Relaxed structures: Tl2HgSiTe4

Films of Tl2HgSiTe4 with (001) faces were cut to different thicknesses. Each has the bulk's composition, and bare surfaces. Indices refer to the conventional cell of the ordered crystal (I-42m). The in-plane lattice was held at the bulk's, and all atoms relaxed.

The (001) surface of Tl2HgSiTe4 (I-42m), 7.0 Å film, relaxed in PBEsol:
16
Lattice="8.3257 0 0 0 8.3257 0 0 0 19.5318" pbc="T T F"
Te 6.808 1.518 6.843
Te 1.518 6.808 6.843
Hg 4.163 4.163 7.919
Si 0 0 8.12
Tl 4.163 0 8.059
Tl 0 4.163 8.059
Te 1.508 1.508 9.56
Te 6.817 6.817 9.56
Te 5.671 2.654 9.972
Te 2.654 5.671 9.972
Si 4.163 4.163 11.411
Tl 4.163 0 11.472
Tl 0 4.163 11.472
Hg 0 0 11.613
Te 2.645 2.645 12.688
Te 5.681 5.681 12.688

The (001) surface of Tl2HgSiTe4 (I-42m), 10.5 Å film, relaxed in PBEsol:
24
Lattice="8.3257 0 0 0 8.3257 0 0 0 23.0243" pbc="T T F"
Te 6.842 1.483 6.809
Te 1.483 6.842 6.809
Si 0 0 8.137
Tl 4.163 0 8.063
Tl 0 4.163 8.063
Hg 4.163 4.163 8.065
Te 1.503 1.503 9.633
Te 6.822 6.822 9.633
Te 5.663 2.662 10.035
Te 2.662 5.663 10.035
Hg 0 0 11.512
Tl 4.163 0 11.512
Tl 0 4.163 11.512
Si 4.163 4.163 11.512
Te 2.662 2.662 12.99
Te 5.663 5.663 12.99
Te 6.822 1.503 13.391
Te 1.503 6.822 13.391
Si 0 0 14.888
Tl 4.163 0 14.961
Tl 0 4.163 14.961
Hg 4.163 4.163 14.959
Te 1.483 1.483 16.215
Te 6.842 6.842 16.215

The (001) surface of Tl2HgSiTe4 (I-42m), 14.0 Å film, relaxed in PBEsol:
32
Lattice="8.3257 0 0 0 8.3257 0 0 0 26.5168" pbc="T T F"
Te 6.841 1.485 6.825
Te 1.485 6.841 6.825
Hg 4.163 4.163 7.768
Tl 4.163 0 8.078
Tl 0 4.163 8.078
Si 0 0 8.165
Te 1.503 1.503 9.643
Te 6.823 6.823 9.643
Te 5.669 2.657 10.11
Te 2.657 5.669 10.11
Hg 0 0 11.535
Tl 4.163 0 11.547
Tl 0 4.163 11.547
Si 4.163 4.163 11.514
Te 2.695 2.695 13.06
Te 5.631 5.631 13.06
Te 6.857 1.468 13.457
Te 1.468 6.857 13.457
Si 0 0 15.003
Tl 4.163 0 14.97
Tl 0 4.163 14.97
Hg 4.163 4.163 14.982
Te 1.506 1.506 16.407
Te 6.82 6.82 16.407
Te 5.666 2.66 16.874
Te 2.66 5.666 16.874
Tl 4.163 0 18.438
Tl 0 4.163 18.438
Si 4.163 4.163 18.352
Hg 0 0 18.749
Te 2.678 2.678 19.692
Te 5.648 5.648 19.692

The (001) surface of Tl2HgSiTe4 (I-42m), 17.5 Å film, relaxed in PBEsol:
40
Lattice="8.3257 0 0 0 8.3257 0 0 0 30.0093" pbc="T T F"
Te 6.844 1.482 6.806
Te 1.482 6.844 6.806
Tl 4.163 0 8.047
Tl 0 4.163 8.047
Hg 4.163 4.163 7.969
Si 0 0 8.137
Te 1.493 1.493 9.633
Te 6.833 6.833 9.633
Te 5.653 2.673 10.021
Te 2.673 5.653 10.021
Hg 0 0 11.534
Tl 4.163 0 11.516
Tl 0 4.163 11.516
Si 4.163 4.163 11.502
Te 2.712 2.712 13.047
Te 5.614 5.614 13.047
Te 6.862 1.464 13.493
Te 1.464 6.862 13.493
Si 0 0 15.005
Tl 4.163 0 15.005
Tl 0 4.163 15.005
Hg 4.163 4.163 15.005
Te 1.464 1.464 16.517
Te 6.862 6.862 16.517
Te 5.614 2.712 16.962
Te 2.712 5.614 16.962
Hg 0 0 18.475
Tl 4.163 0 18.494
Tl 0 4.163 18.494
Si 4.163 4.163 18.507
Te 2.673 2.673 19.988
Te 5.653 5.653 19.988
Te 6.833 1.493 20.376
Te 1.493 6.833 20.376
Si 0 0 21.872
Tl 4.163 0 21.962
Tl 0 4.163 21.962
Hg 4.163 4.163 22.041
Te 1.482 1.482 23.203
Te 6.844 6.844 23.203
